Relaxed structures from a DFT study of Cu substituting for Al at the (101)[010] symmetric tilt grain boundary in θ-CuAl2

They can include metastable forms and reference structures, such as a clean host or a free molecule. Learned potentials proposed many of the starting structures, and made any amorphous part.

A periodic cell (Al111Cu57), relaxed in r2SCAN with the first 28 atoms held:
168
Lattice="9.0021 -3.8423 0 6.0014 7.6847 0 0 0 26.5595" pbc="T T T"
Cu 6.043 -1.487 0
Al 4.078 0.1 0
Al 10.079 0.101 0
Al 1.006 0.968 0
Al 7.007 0.969 0
Cu 3.042 2.355 0
Cu 9.043 2.356 0
Al 7.079 3.943 0
Al 13.08 3.943 0
Al 4.006 4.811 0
Al 10.007 4.811 0
Cu 6.042 6.198 0
Al 8.067 -1.391 1.569
Al 5.066 2.451 1.569
Al 11.068 2.452 1.569
Al 8.067 6.294 1.569
Cu 8.968 -3.787 1.955
Cu 5.968 0.055 1.955
Cu 11.969 0.055 1.955
Cu 8.968 3.897 1.955
Cu 8.968 -3.787 24.604
Cu 5.968 0.055 24.604
Cu 11.969 0.055 24.604
Cu 8.968 3.897 24.604
Al 8.067 -1.391 24.991
Al 5.066 2.451 24.991
Al 11.068 2.452 24.991
Al 8.067 6.294 24.991
Al 2.101 1.587 2.37
Al 8.101 1.588 2.37
Al 5.101 5.43 2.37
Al 11.101 5.431 2.371
Al 3.967 0.081 3.517
Al 9.97 0.079 3.511
Al 6.969 3.922 3.513
Al 12.971 3.923 3.512
Cu 9.004 -2.254 3.815
Cu 6.001 1.588 3.82
Cu 12.002 1.588 3.816
Cu 9.001 5.433 3.82
Al 6.959 -0.76 4.179
Al 3.956 3.084 4.18
Al 9.956 3.085 4.181
Al 6.958 6.928 4.183
Al 2.048 1.59 5.381
Al 8.049 1.583 5.374
Al 5.049 5.43 5.375
Al 11.049 5.432 5.373
Cu 3.002 -0.754 5.715
Cu 9.007 -0.763 5.707
Cu 6.001 3.082 5.711
Cu 12.003 3.079 5.705
Al 8.053 -3.102 6.046
Al 8.052 4.585 6.049
Al 5.054 0.74 6.059
Al 11.06 0.734 6.05
Al 6.967 -0.758 7.246
Al 9.964 3.082 7.243
Al 6.959 6.933 7.248
Al 3.963 3.087 7.271
Cu 9.018 0.739 7.582
Cu 3.01 0.754 7.605
Cu 6.011 4.583 7.591
Cu 12.013 4.582 7.581
Al 3.967 -1.601 7.917
Al 9.974 -1.598 7.941
Al 6.969 2.232 7.916
Al 12.966 2.235 7.917
Al 8.065 -3.095 9.11
Al 5.055 0.744 9.129
Al 11.067 0.731 9.134
Al 8.056 4.586 9.105
Cu 6.014 -1.606 9.464
Cu 3.013 2.244 9.521
Cu 9.014 2.227 9.468
Cu 6.008 6.08 9.473
Al 8.091 -0.15 9.781
Al 2.033 -0.087 9.788
Al 5.038 3.748 9.81
Al 11.044 3.75 9.777
Al 3.912 -1.601 10.911
Al 6.925 2.214 10.906
Al 12.912 2.233 10.924
Al 9.995 -1.6 11.09
Cu 6.057 -0.08 11.329
Cu 9.032 3.783 11.323
Cu 6.038 7.617 11.322
Cu 3.052 3.759 11.416
Al 6.92 -2.481 11.706
Al 9.989 1.466 11.678
Al 6.928 5.221 11.719
Al 3.899 1.362 11.77
Cu 8.922 -2.411 13.283
Al 4.985 -0.975 13.283
Cu 10.363 -0.397 13.278
Al 1.923 -0.098 13.29
Al 7.879 -0.136 13.297
Cu 5.958 1.47 13.284
Cu 11.988 1.527 13.284
Al 7.946 2.924 13.282
Al 14.017 2.865 13.282
Al 4.907 3.732 13.29
Al 10.919 3.76 13.294
Cu 8.951 5.322 13.285
Al 3.904 1.359 14.804
Al 6.926 5.216 14.85
Al 6.921 -2.485 14.866
Al 9.983 1.456 14.889
Cu 6.053 -0.081 15.243
Cu 3.048 3.76 15.153
Cu 9.029 3.781 15.246
Cu 6.034 7.617 15.246
Al 9.993 -1.596 15.471
Al 12.912 2.235 15.638
Al 3.91 -1.598 15.654
Al 6.923 2.216 15.657
Al 8.092 -0.154 16.781
Al 2.033 -0.086 16.771
Al 5.037 3.747 16.75
Al 11.044 3.749 16.786
Cu 3.011 2.245 17.043
Cu 6.012 -1.606 17.106
Cu 9.012 2.227 17.097
Cu 6.007 6.079 17.092
Al 5.049 0.745 17.438
Al 11.06 0.728 17.431
Al 8.06 -3.097 17.457
Al 8.051 4.584 17.461
Al 3.966 -1.6 18.65
Al 9.974 -1.598 18.626
Al 12.965 2.234 18.649
Al 6.968 2.234 18.65
Cu 9.014 0.738 18.982
Cu 3.005 0.753 18.955
Cu 6.007 4.582 18.971
Cu 12.01 4.578 18.984
Al 6.968 -0.759 19.32
Al 3.964 3.086 19.293
Al 9.961 3.082 19.324
Al 6.96 6.932 19.315
Al 8.049 -3.103 20.518
Al 5.046 0.744 20.502
Al 11.056 0.733 20.512
Al 8.046 4.586 20.513
Cu 3.001 -0.752 20.848
Cu 9.005 -0.761 20.86
Cu 5.999 3.083 20.853
Cu 12.001 3.079 20.86
Al 2.044 1.589 21.177
Al 8.046 1.585 21.187
Al 5.045 5.426 21.186
Al 11.044 5.431 21.189
Al 6.961 -0.76 22.383
Al 3.959 3.084 22.381
Al 9.958 3.084 22.384
Al 6.96 6.928 22.378
Cu 9.003 -2.255 22.746
Cu 6 1.587 22.741
Cu 12 1.586 22.745
Cu 8.999 5.433 22.742
Al 3.965 0.082 23.047
Al 9.966 0.079 23.056
Al 6.967 3.922 23.051
Al 12.969 3.92 23.055
Al 2.1 1.586 24.193
Al 8.1 1.587 24.191
Al 5.1 5.427 24.193
Al 11.101 5.427 24.19

A periodic cell (Al111Cu57), relaxed in r2SCAN with the first 28 atoms held:
168
Lattice="9.0021 -3.8423 0 6.0014 7.6847 0 0 0 26.5595" pbc="T T T"
Cu 6.043 -1.487 0
Al 4.078 0.1 0
Al 10.079 0.101 0
Al 1.006 0.968 0
Al 7.007 0.969 0
Cu 3.042 2.355 0
Cu 9.043 2.356 0
Al 7.079 3.943 0
Al 13.08 3.943 0
Al 4.006 4.811 0
Al 10.007 4.811 0
Cu 6.042 6.198 0
Al 8.067 -1.391 1.569
Al 5.066 2.451 1.569
Al 11.068 2.452 1.569
Al 8.067 6.294 1.569
Cu 8.968 -3.787 1.955
Cu 5.968 0.055 1.955
Cu 11.969 0.055 1.955
Cu 8.968 3.897 1.955
Cu 8.968 -3.787 24.604
Cu 5.968 0.055 24.604
Cu 11.969 0.055 24.604
Cu 8.968 3.897 24.604
Al 8.067 -1.391 24.991
Al 5.066 2.451 24.991
Al 11.068 2.452 24.991
Al 8.067 6.294 24.991
Al 2.098 1.59 2.369
Al 8.099 1.588 2.368
Al 5.099 5.431 2.368
Al 11.098 5.433 2.37
Al 3.965 0.081 3.508
Al 9.966 0.078 3.51
Al 6.966 3.922 3.507
Al 12.966 3.924 3.509
Cu 9 -2.252 3.814
Cu 5.999 1.588 3.815
Cu 11.997 1.589 3.811
Cu 8.996 5.433 3.815
Al 6.951 -0.761 4.178
Al 3.954 3.086 4.175
Al 9.95 3.084 4.18
Al 6.953 6.929 4.18
Al 2.043 1.594 5.369
Al 8.04 1.586 5.371
Al 5.04 5.431 5.369
Al 11.043 5.43 5.369
Cu 3 -0.751 5.702
Cu 8.995 -0.761 5.707
Cu 5.995 3.083 5.702
Cu 11.996 3.08 5.699
Al 8.041 -3.103 6.043
Al 5.052 0.741 6.048
Al 11.048 0.735 6.049
Al 8.043 4.59 6.043
Al 6.955 -0.762 7.25
Al 3.953 3.094 7.25
Al 9.949 3.082 7.234
Al 6.955 6.936 7.236
Cu 9.007 0.748 7.58
Cu 3.007 0.757 7.584
Cu 6.001 4.591 7.575
Cu 11.998 4.571 7.585
Al 3.964 -1.592 7.904
Al 9.972 -1.591 7.925
Al 6.958 2.245 7.917
Al 12.939 2.214 7.911
Al 8.051 -3.091 9.1
Al 5.059 0.745 9.12
Al 8.041 4.603 9.091
Al 11.022 0.737 9.173
Cu 5.999 -1.609 9.468
Cu 3.03 2.243 9.492
Cu 8.974 2.252 9.46
Cu 5.995 6.093 9.458
Al 2.043 -0.102 9.759
Al 8.056 -0.111 9.77
Al 5.033 3.762 9.785
Al 11.009 3.763 9.771
Al 3.902 -1.589 10.912
Al 9.983 -1.629 10.927
Al 12.959 2.24 10.939
Al 6.919 2.28 10.953
Cu 6.056 -0.06 11.328
Cu 8.974 3.82 11.31
Cu 6.056 7.632 11.317
Cu 3.06 3.752 11.4
Cu 10.479 1.875 11.46
Al 6.965 -2.432 11.705
Al 3.963 1.416 11.746
Al 6.945 5.227 11.728
Al 10.366 -0.21 13.173
Al 8.508 2.368 13.185
Al 10.988 3.81 13.227
Cu 9.024 -2.327 13.265
Al 4.908 -0.878 13.28
Al 1.962 -0.098 13.298
Cu 6.047 1.533 13.271
Cu 12.087 1.551 13.317
Al 14.094 2.889 13.291
Al 4.955 3.748 13.289
Cu 8.971 5.308 13.277
Al 7.712 -0.253 13.373
Al 3.966 1.411 14.815
Al 6.963 5.226 14.834
Al 6.931 -2.485 14.86
Al 10.247 1.628 15.115
Cu 3.04 3.761 15.162
Cu 9.017 3.764 15.191
Cu 6.068 7.654 15.248
Cu 6.035 -0.063 15.252
Al 3.91 -1.613 15.642
Al 9.988 -1.579 15.556
Al 6.956 2.277 15.552
Al 12.961 2.266 15.653
Al 2.055 -0.094 16.776
Al 8.072 -0.114 16.78
Al 5.062 3.749 16.756
Al 11.042 3.768 16.807
Cu 6.01 -1.604 17.104
Cu 3.03 2.249 17.054
Cu 8.999 2.256 17.131
Cu 6.02 6.089 17.091
Al 5.063 0.752 17.442
Al 8.054 4.591 17.443
Al 8.061 -3.084 17.454
Al 11.09 0.719 17.529
Al 9.975 -1.6 18.642
Al 6.968 2.243 18.65
Al 3.969 -1.597 18.651
Al 12.989 2.251 18.66
Cu 9.01 0.74 18.993
Cu 3.014 0.753 18.961
Cu 6.02 4.588 18.976
Cu 12.014 4.584 18.991
Al 6.97 -0.758 19.321
Al 3.976 3.087 19.306
Al 9.966 3.087 19.344
Al 6.97 6.935 19.316
Al 8.055 -3.103 20.522
Al 5.053 0.744 20.507
Al 11.057 0.733 20.525
Al 8.051 4.592 20.518
Cu 3.008 -0.75 20.854
Cu 9.005 -0.762 20.867
Cu 6.006 3.085 20.857
Cu 12.01 3.082 20.866
Al 2.05 1.591 21.182
Al 8.047 1.586 21.194
Al 5.051 5.428 21.193
Al 11.046 5.432 21.192
Al 6.963 -0.76 22.387
Al 3.964 3.084 22.386
Al 9.962 3.086 22.385
Al 6.965 6.929 22.38
Cu 6.004 1.588 22.744
Cu 12.004 1.588 22.75
Cu 9.003 5.434 22.745
Cu 9.006 -2.256 22.75
Al 3.969 0.084 23.051
Al 9.968 0.079 23.061
Al 6.97 3.924 23.053
Al 12.97 3.923 23.06
Al 2.104 1.584 24.196
Al 8.101 1.587 24.194
Al 5.103 5.427 24.195
Al 11.102 5.428 24.193

A periodic cell (Al111Cu57), relaxed in r2SCAN with the first 28 atoms held:
168
Lattice="9.0021 -3.8423 0 6.0014 7.6847 0 0 0 26.5595" pbc="T T T"
Cu 6.043 -1.487 0
Al 4.078 0.1 0
Al 10.079 0.101 0
Al 1.006 0.968 0
Al 7.007 0.969 0
Cu 3.042 2.355 0
Cu 9.043 2.356 0
Al 7.079 3.943 0
Al 13.08 3.943 0
Al 4.006 4.811 0
Al 10.007 4.811 0
Cu 6.042 6.198 0
Al 8.067 -1.391 1.569
Al 5.066 2.451 1.569
Al 11.068 2.452 1.569
Al 8.067 6.294 1.569
Cu 8.968 -3.787 1.955
Cu 5.968 0.055 1.955
Cu 11.969 0.055 1.955
Cu 8.968 3.897 1.955
Cu 8.968 -3.787 24.604
Cu 5.968 0.055 24.604
Cu 11.969 0.055 24.604
Cu 8.968 3.897 24.604
Al 8.067 -1.391 24.991
Al 5.066 2.451 24.991
Al 11.068 2.452 24.991
Al 8.067 6.294 24.991
Al 2.102 1.589 2.371
Al 8.106 1.587 2.368
Al 5.103 5.433 2.368
Al 11.106 5.431 2.368
Al 3.973 0.085 3.511
Al 9.975 0.086 3.515
Al 6.974 3.928 3.506
Al 12.976 3.93 3.512
Cu 9.01 -2.25 3.821
Cu 6.01 1.591 3.816
Cu 12.011 1.596 3.815
Cu 9.01 5.436 3.816
Al 6.969 -0.754 4.182
Al 3.969 3.092 4.178
Al 9.969 3.09 4.179
Al 6.969 6.933 4.179
Al 2.061 1.593 5.374
Al 8.065 1.587 5.371
Al 5.061 5.436 5.366
Al 11.063 5.436 5.372
Cu 3.016 -0.754 5.708
Cu 9.02 -0.758 5.716
Cu 6.02 3.088 5.703
Cu 12.018 3.092 5.709
Al 5.07 0.742 6.045
Al 11.065 0.75 6.045
Al 8.07 4.588 6.043
Al 8.07 -3.094 6.058
Al 3.978 3.098 7.233
Al 9.974 3.091 7.246
Al 6.982 -0.745 7.258
Al 6.984 6.941 7.253
Cu 9.028 0.742 7.591
Cu 3.028 0.752 7.586
Cu 6.029 4.597 7.577
Cu 12.035 4.595 7.59
Al 3.977 -1.599 7.918
Al 10 -1.593 7.948
Al 6.984 2.24 7.91
Al 12.987 2.252 7.912
Al 8.094 -3.073 9.146
Al 5.072 0.745 9.107
Al 11.071 0.744 9.119
Al 8.066 4.587 9.109
Cu 6.026 -1.598 9.472
Cu 9.02 2.227 9.473
Cu 3.062 2.266 9.454
Cu 6.026 6.09 9.466
Al 8.133 -0.166 9.824
Al 2.008 -0.017 9.801
Al 5.069 3.76 9.767
Al 11.046 3.754 9.773
Al 3.887 -1.594 10.889
Cu 9.952 -1.64 10.894
Al 6.924 2.212 10.898
Al 12.915 2.236 10.902
Cu 6.047 -0.077 11.324
Cu 3.072 3.782 11.314
Cu 9.047 3.767 11.327
Cu 6.02 7.592 11.348
Al 6.937 -2.471 11.716
Al 9.919 1.339 11.706
Al 3.898 1.37 11.7
Al 6.91 5.199 11.712
Al 10.892 -0.979 13.18
Cu 8.909 -2.405 13.294
Al 4.964 -0.981 13.267
Al 1.884 -0.124 13.264
Al 7.911 -0.135 13.303
Cu 5.94 1.459 13.27
Cu 11.932 1.458 13.269
Al 13.96 2.848 13.285
Al 7.967 2.866 13.272
Al 4.892 3.712 13.299
Al 10.903 3.715 13.304
Cu 8.936 5.306 13.275
Al 6.898 -2.489 14.848
Al 3.888 1.353 14.817
Al 9.903 1.352 14.838
Al 6.901 5.191 14.846
Cu 6.004 -0.08 15.234
Cu 2.991 3.736 15.196
Cu 9.015 3.757 15.234
Cu 6.006 7.59 15.244
Al 3.885 -1.616 15.637
Al 9.889 -1.62 15.603
Al 6.886 2.225 15.638
Al 12.875 2.208 15.639
Al 2.012 -0.113 16.779
Al 8.026 -0.117 16.774
Al 5.009 3.728 16.766
Al 11.021 3.732 16.778
Cu 5.987 -1.615 17.089
Cu 2.978 2.223 17.074
Cu 8.984 2.224 17.091
Cu 5.979 6.061 17.092
Al 5.023 0.735 17.445
Al 11.026 0.724 17.436
Al 8.028 -3.112 17.454
Al 8.027 4.571 17.453
Al 3.943 -1.614 18.646
Al 9.945 -1.614 18.641
Al 6.944 2.225 18.648
Al 12.939 2.221 18.646
Cu 2.985 0.732 18.969
Cu 8.991 0.73 18.974
Cu 5.986 4.57 18.973
Cu 11.987 4.573 18.974
Al 6.943 -0.767 19.316
Al 3.941 3.072 19.309
Al 9.942 3.074 19.319
Al 6.94 6.915 19.319
Al 8.032 -3.109 20.513
Al 5.032 0.735 20.509
Al 11.035 0.731 20.513
Al 8.033 4.575 20.514
Cu 2.986 -0.765 20.855
Cu 8.988 -0.767 20.856
Cu 5.986 3.075 20.856
Cu 11.988 3.075 20.856
Al 2.032 1.583 21.182
Al 8.034 1.581 21.184
Al 5.032 5.422 21.185
Al 11.034 5.424 21.185
Al 6.95 -0.766 22.384
Al 3.949 3.078 22.381
Al 9.949 3.078 22.381
Al 6.95 6.92 22.382
Cu 8.994 -2.26 22.743
Cu 5.992 1.582 22.742
Cu 11.992 1.582 22.743
Cu 8.993 5.426 22.743
Al 3.958 0.075 23.053
Al 9.96 0.074 23.054
Al 6.959 3.916 23.052
Al 12.961 3.916 23.053
Al 2.095 1.585 24.192
Al 8.097 1.585 24.19
Al 5.096 5.427 24.19
Al 11.099 5.427 24.191

A periodic cell (Al111Cu57), relaxed in r2SCAN with the first 28 atoms held:
168
Lattice="9.0021 -3.8423 0 6.0014 7.6847 0 0 0 26.5595" pbc="T T T"
Cu 6.043 -1.487 0
Al 4.078 0.1 0
Al 10.079 0.101 0
Al 1.006 0.968 0
Al 7.007 0.969 0
Cu 3.042 2.355 0
Cu 9.043 2.356 0
Al 7.079 3.943 0
Al 13.08 3.943 0
Al 4.006 4.811 0
Al 10.007 4.811 0
Cu 6.042 6.198 0
Al 8.067 -1.391 1.569
Al 5.066 2.451 1.569
Al 11.068 2.452 1.569
Al 8.067 6.294 1.569
Cu 8.968 -3.787 1.955
Cu 5.968 0.055 1.955
Cu 11.969 0.055 1.955
Cu 8.968 3.897 1.955
Cu 8.968 -3.787 24.604
Cu 5.968 0.055 24.604
Cu 11.969 0.055 24.604
Cu 8.968 3.897 24.604
Al 8.067 -1.391 24.991
Al 5.066 2.451 24.991
Al 11.068 2.452 24.991
Al 8.067 6.294 24.991
Al 2.103 1.588 2.367
Al 8.101 1.59 2.37
Al 5.105 5.43 2.367
Al 11.102 5.433 2.37
Al 3.972 0.085 3.517
Al 9.973 0.085 3.507
Al 6.972 3.923 3.511
Al 12.973 3.928 3.506
Cu 9.007 -2.251 3.814
Cu 6.004 1.588 3.82
Cu 12.01 1.592 3.813
Cu 9.006 5.437 3.814
Al 6.962 -0.756 4.183
Al 3.966 3.087 4.18
Al 9.966 3.091 4.175
Al 6.964 6.929 4.179
Al 2.055 1.59 5.369
Al 8.059 1.59 5.364
Al 5.059 5.426 5.371
Al 11.056 5.437 5.372
Cu 3.007 -0.751 5.71
Cu 9.014 -0.754 5.7
Cu 6.014 3.077 5.712
Cu 12.021 3.087 5.701
Al 8.055 -3.084 6.044
Al 11.076 0.74 6.04
Al 8.055 4.592 6.039
Al 5.084 0.721 6.062
Al 9.978 3.101 7.224
Al 6.959 6.937 7.248
Al 7.012 -0.742 7.311
Al 3.978 3.081 7.251
Cu 3.018 0.747 7.59
Cu 9.052 0.77 7.557
Cu 6.021 4.579 7.59
Cu 12.021 4.594 7.577
Al 3.968 -1.607 7.915
Al 9.959 -1.582 7.913
Al 6.997 2.218 7.921
Al 12.978 2.242 7.91
Al 8.05 -3.075 9.104
Al 5.075 0.723 9.122
Al 11.054 0.745 9.104
Al 8.056 4.583 9.115
Cu 9.043 2.252 9.444
Cu 5.993 -1.625 9.482
Cu 3.005 2.235 9.473
Cu 6.006 6.08 9.472
Cu 7.996 -0.059 9.716
Al 2.028 -0.079 9.784
Al 5.075 3.712 9.797
Al 11.047 3.743 9.771
Al 9.784 -1.518 10.847
Al 3.894 -1.62 10.916
Al 6.971 2.13 10.876
Al 12.91 2.217 10.904
Cu 6.027 -0.108 11.338
Cu 3.026 3.761 11.316
Cu 9.036 3.757 11.328
Cu 6.037 7.631 11.322
Al 6.915 -2.477 11.709
Al 9.877 1.341 11.692
Al 3.927 1.365 11.713
Al 6.922 5.218 11.711
Al 10.969 -1.001 13.248
Cu 8.937 -2.379 13.275
Al 4.98 -0.994 13.286
Al 1.904 -0.122 13.294
Al 7.904 -0.123 13.288
Cu 5.939 1.455 13.277
Cu 11.936 1.46 13.262
Al 7.94 2.883 13.269
Al 13.968 2.87 13.27
Al 4.907 3.719 13.292
Al 10.903 3.712 13.301
Cu 8.944 5.305 13.279
Al 3.917 1.361 14.846
Al 9.908 1.36 14.83
Al 6.912 5.207 14.848
Al 6.912 -2.487 14.852
Cu 6.018 -0.08 15.244
Cu 3.012 3.76 15.22
Cu 9.018 3.758 15.232
Cu 6.016 7.604 15.235
Al 9.893 -1.611 15.628
Al 6.89 2.228 15.645
Al 12.892 2.225 15.637
Al 3.89 -1.617 15.652
Al 2.021 -0.102 16.779
Al 8.029 -0.109 16.78
Al 5.022 3.739 16.776
Al 11.029 3.735 16.78
Cu 5.993 -1.614 17.096
Cu 2.989 2.232 17.085
Cu 8.993 2.229 17.089
Cu 5.99 6.072 17.092
Al 11.034 0.735 17.444
Al 8.035 -3.108 17.455
Al 5.031 0.736 17.457
Al 8.034 4.576 17.453
Al 9.952 -1.608 18.646
Al 6.95 2.232 18.648
Al 12.949 2.229 18.649
Al 3.949 -1.612 18.651
Cu 2.991 0.737 18.975
Cu 8.995 0.736 18.975
Cu 5.994 4.578 18.975
Cu 11.995 4.576 18.98
Al 6.949 -0.764 19.322
Al 3.947 3.079 19.316
Al 9.948 3.078 19.32
Al 6.947 6.922 19.32
Al 8.038 -3.107 20.517
Al 5.036 0.737 20.513
Al 11.039 0.736 20.514
Al 8.038 4.578 20.515
Cu 2.99 -0.763 20.857
Cu 8.993 -0.763 20.857
Cu 5.991 3.079 20.857
Cu 11.993 3.077 20.859
Al 2.035 1.585 21.186
Al 8.036 1.584 21.186
Al 5.036 5.425 21.187
Al 11.037 5.425 21.188
Al 6.953 -0.762 22.383
Al 3.952 3.08 22.383
Al 9.953 3.081 22.383
Al 6.952 6.923 22.382
Cu 8.995 -2.258 22.744
Cu 5.994 1.584 22.744
Cu 11.995 1.584 22.745
Cu 8.994 5.427 22.745
Al 3.96 0.077 23.055
Al 9.962 0.076 23.055
Al 6.962 3.918 23.053
Al 12.963 3.918 23.056
Al 2.096 1.585 24.193
Al 8.098 1.585 24.191
Al 5.098 5.427 24.191
Al 11.099 5.428 24.192

A periodic cell (Al111Cu57), relaxed in r2SCAN with the first 28 atoms held:
168
Lattice="9.0021 -3.8423 0 6.0014 7.6847 0 0 0 26.5595" pbc="T T T"
Cu 6.043 -1.487 0
Al 4.078 0.1 0
Al 10.079 0.101 0
Al 1.006 0.968 0
Al 7.007 0.969 0
Cu 3.042 2.355 0
Cu 9.043 2.356 0
Al 7.079 3.943 0
Al 13.08 3.943 0
Al 4.006 4.811 0
Al 10.007 4.811 0
Cu 6.042 6.198 0
Al 8.067 -1.391 1.569
Al 5.066 2.451 1.569
Al 11.068 2.452 1.569
Al 8.067 6.294 1.569
Cu 8.968 -3.787 1.955
Cu 5.968 0.055 1.955
Cu 11.969 0.055 1.955
Cu 8.968 3.897 1.955
Cu 8.968 -3.787 24.604
Cu 5.968 0.055 24.604
Cu 11.969 0.055 24.604
Cu 8.968 3.897 24.604
Al 8.067 -1.391 24.991
Al 5.066 2.451 24.991
Al 11.068 2.452 24.991
Al 8.067 6.294 24.991
Al 2.101 1.588 2.367
Al 8.1 1.589 2.366
Al 5.1 5.432 2.368
Al 11.1 5.432 2.37
Al 3.967 0.083 3.511
Al 9.968 0.079 3.503
Al 6.969 3.924 3.508
Al 12.97 3.923 3.508
Cu 9.004 -2.253 3.81
Cu 6 1.589 3.815
Cu 12.001 1.59 3.81
Cu 9 5.435 3.814
Al 6.956 -0.761 4.175
Al 3.957 3.086 4.176
Al 9.957 3.088 4.178
Al 6.959 6.93 4.179
Al 2.048 1.591 5.374
Al 8.046 1.587 5.362
Al 5.049 5.433 5.367
Al 11.047 5.434 5.368
Cu 3.004 -0.753 5.705
Cu 9.003 -0.762 5.696
Cu 6.002 3.086 5.7
Cu 12.004 3.083 5.699
Al 8.051 -3.101 6.039
Al 11.059 0.734 6.036
Al 8.05 4.592 6.041
Al 5.054 0.741 6.053
Al 6.964 -0.755 7.243
Al 9.965 3.091 7.225
Al 6.959 6.938 7.237
Al 3.97 3.086 7.254
Cu 9.009 0.745 7.564
Cu 3.008 0.752 7.593
Cu 6.018 4.591 7.579
Cu 12.013 4.59 7.578
Al 3.965 -1.593 7.916
Al 9.965 -1.603 7.921
Al 6.967 2.247 7.905
Al 12.978 2.243 7.9
Al 11.082 0.717 9.043
Al 8.057 -3.089 9.111
Al 5.06 0.761 9.109
Al 8.055 4.594 9.122
Cu 8.999 2.257 9.435
Cu 6.011 -1.597 9.472
Cu 3.022 2.243 9.504
Cu 6.019 6.087 9.465
Al 2.062 -0.11 9.777
Al 8.062 -0.097 9.769
Al 5.027 3.766 9.791
Al 11.044 3.787 9.761
Al 12.968 2.268 10.907
Al 3.927 -1.604 10.95
Al 9.971 -1.621 10.956
Al 6.915 2.296 10.965
Cu 6.031 -0.016 11.291
Cu 6.064 7.623 11.317
Cu 3.019 3.762 11.405
Cu 9.001 3.776 11.371
Al 10.304 1.708 11.456
Al 7.042 -2.349 11.722
Al 6.957 5.22 11.748
Al 3.936 1.395 11.768
Cu 9.058 -2.376 13.283
Al 5.078 -0.95 13.284
Cu 7.697 -0.297 13.301
Al 10.267 -0.263 13.276
Al 1.976 -0.113 13.287
Cu 6.003 1.507 13.284
Cu 12.057 1.551 13.286
Al 8.376 2.29 13.28
Al 14.069 2.895 13.284
Al 4.94 3.74 13.286
Al 11.006 3.833 13.3
Cu 9.008 5.329 13.284
Al 3.939 1.395 14.802
Al 6.957 5.217 14.822
Al 7.042 -2.354 14.851
Al 10.286 1.689 15.112
Cu 3.016 3.762 15.162
Cu 8.999 3.772 15.195
Cu 6.025 -0.017 15.283
Cu 6.063 7.625 15.253
Al 3.925 -1.604 15.615
Al 9.966 -1.612 15.605
Al 6.914 2.297 15.597
Al 12.963 2.273 15.656
Al 2.062 -0.11 16.783
Al 8.06 -0.099 16.793
Al 5.027 3.765 16.771
Al 11.041 3.784 16.8
Cu 6.008 -1.597 17.097
Cu 3.019 2.245 17.06
Cu 8.996 2.258 17.132
Cu 6.018 6.085 17.099
Al 8.052 4.591 17.446
Al 8.053 -3.089 17.457
Al 11.075 0.716 17.523
Al 5.053 0.761 17.458
Al 9.965 -1.6 18.645
Al 3.966 -1.593 18.652
Al 6.966 2.248 18.661
Al 12.978 2.244 18.665
Cu 9.004 0.744 18.999
Cu 3.003 0.752 18.968
Cu 6.015 4.591 18.984
Cu 12.009 4.588 18.986
Al 6.965 -0.755 19.323
Al 3.97 3.085 19.311
Al 9.962 3.09 19.339
Al 6.959 6.938 19.327
Al 8.045 -3.099 20.525
Al 5.048 0.745 20.508
Al 11.053 0.734 20.526
Al 8.047 4.591 20.522
Cu 3.003 -0.75 20.86
Cu 9.001 -0.761 20.87
Cu 6.001 3.087 20.863
Cu 12.002 3.084 20.866
Al 2.045 1.592 21.186
Al 8.043 1.587 21.199
Al 5.045 5.431 21.195
Al 11.041 5.432 21.192
Al 6.959 -0.76 22.388
Al 3.96 3.086 22.387
Al 9.959 3.087 22.386
Al 6.961 6.93 22.383
Cu 5.999 1.587 22.745
Cu 12 1.588 22.75
Cu 8.999 5.435 22.748
Cu 9.002 -2.254 22.752
Al 3.966 0.084 23.055
Al 9.965 0.081 23.064
Al 6.968 3.922 23.056
Al 12.967 3.923 23.058
Al 2.099 1.587 24.197
Al 8.099 1.588 24.195
Al 5.102 5.428 24.193
Al 11.1 5.429 24.193
